Relaxed structures: RaSe

Superlattices of RaSe and BaSe were built with (110) interfaces. Each has n planes of Ra and then n of Ba, and n was varied. Each stands free: its atoms and lattice relaxed, so the two kinds of layer share one in-plane lattice. The two pure crystals are given unstrained, in the same structure.

RaSe (Fm-3m), relaxed in PBEsol+SOC (VASP):
{"group": "Fm-3m", "cell": {"a": 6.744}, "sites": [["Ra", "4a", 0, 0, 0], ["Se", "4b", 0, 0, 0.5]]}

RaSe (Fm-3m), relaxed in GAM (VASP):
{"group": "Fm-3m", "cell": {"a": 6.966}, "sites": [["Ra", "4a", 0, 0, 0], ["Se", "4b", 0, 0, 0.5]]}

RaSe (Fm-3m), relaxed in LAK (VASP):
{"group": "Fm-3m", "cell": {"a": 6.908}, "sites": [["Ra", "4a", 0, 0, 0], ["Se", "4b", 0, 0, 0.5]]}

BaRaSe2 (P4/mmm), 1 + 1 superlattice, relaxed in PBEsol (our DFT code):
{"group": "P4/mmm", "cell": {"a": 4.705, "c": 6.654}, "sites": [["Ba", "1a", 0, 0, 0], ["Ra", "1d", 0.5, 0.5, 0.5], ["Se", "1b", 0, 0, 0.5], ["Se", "1c", 0.5, 0.5, 0]]}

BaRaSe2 (P4/mmm), 1 + 1 superlattice, relaxed in PBEsol+SOC (VASP):
{"group": "P4/mmm", "cell": {"a": 4.704, "c": 6.653}, "sites": [["Ba", "1a", 0, 0, 0], ["Ra", "1d", 0.5, 0.5, 0.5], ["Se", "1b", 0, 0, 0.5], ["Se", "1c", 0.5, 0.5, 0]]}

BaRaSe2 (P4/mmm), 1 + 1 superlattice, relaxed in GAM (VASP):
{"group": "P4/mmm", "cell": {"a": 4.856, "c": 6.867}, "sites": [["Ba", "1a", 0, 0, 0], ["Ra", "1d", 0.5, 0.5, 0.5], ["Se", "1b", 0, 0, 0.5], ["Se", "1c", 0.5, 0.5, 0]]}

BaRaSe2 (P4/mmm), 1 + 1 superlattice, relaxed in LAK (VASP):
{"group": "P4/mmm", "cell": {"a": 4.819, "c": 6.815}, "sites": [["Ba", "1a", 0, 0, 0], ["Ra", "1d", 0.5, 0.5, 0.5], ["Se", "1b", 0, 0, 0.5], ["Se", "1c", 0.5, 0.5, 0]]}

BaRaSe2 (Pmmn), 2 + 2 superlattice, relaxed in PBEsol (our DFT code):
{"group": "Pmmn", "origin": 2, "cell": {"a": 4.696, "b": 6.655, "c": 9.407}, "sites": [["Ba", "2a", 0.25, 0.25, 0.1229], ["Ra", "2a", 0.25, 0.25, 0.6266], ["Se", "2b", 0.25, 0.75, 0.1191], ["Se", "2b", 0.25, 0.75, 0.6316]]}

BaRaSe2 (Pmmn), 2 + 2 superlattice, relaxed in GAM (VASP):
{"group": "Pmmn", "origin": 2, "cell": {"a": 4.849, "b": 6.87, "c": 9.709}, "sites": [["Ba", "2a", 0.25, 0.25, 0.1229], ["Ra", "2a", 0.25, 0.25, 0.6269], ["Se", "2b", 0.25, 0.75, 0.1191], ["Se", "2b", 0.25, 0.75, 0.6311]]}

BaRaSe2 (Pmmm), 3 + 3 superlattice, relaxed in PBEsol (our DFT code):
{"group": "Pmmm", "cell": {"a": 4.696, "b": 6.655, "c": 14.113}, "sites": [["Ba", "1f", 0.5, 0.5, 0], ["Ba", "2q", 0, 0, 0.1629], ["Ra", "1c", 0, 0, 0.5], ["Ra", "2t", 0.5, 0.5, 0.3296], ["Se", "1b", 0.5, 0, 0], ["Se", "1g", 0, 0.5, 0.5], ["Se", "2r", 0, 0.5, 0.1609], ["Se", "2s", 0.5, 0, 0.3274]]}

BaRaSe2 (Pmmm), 3 + 3 superlattice, relaxed in GAM (VASP):
{"group": "Pmmm", "cell": {"a": 4.849, "b": 6.869, "c": 14.565}, "sites": [["Ba", "1f", 0.5, 0.5, 0], ["Ba", "2q", 0, 0, 0.1629], ["Ra", "1c", 0, 0, 0.5], ["Ra", "2t", 0.5, 0.5, 0.3297], ["Se", "1b", 0.5, 0, 0], ["Se", "1g", 0, 0.5, 0.5], ["Se", "2r", 0, 0.5, 0.1611], ["Se", "2s", 0.5, 0, 0.3275]]}

BaSe (Fm-3m), relaxed in PBEsol+SOC (VASP):
{"group": "Fm-3m", "cell": {"a": 6.549}, "sites": [["Ba", "4a", 0, 0, 0], ["Se", "4b", 0, 0, 0.5]]}

BaSe (Fm-3m), relaxed in GAM (VASP):
{"group": "Fm-3m", "cell": {"a": 6.758}, "sites": [["Ba", "4a", 0, 0, 0], ["Se", "4b", 0, 0, 0.5]]}

BaSe (Fm-3m), relaxed in LAK (VASP):
{"group": "Fm-3m", "cell": {"a": 6.713}, "sites": [["Ba", "4a", 0, 0, 0], ["Se", "4b", 0, 0, 0.5]]}
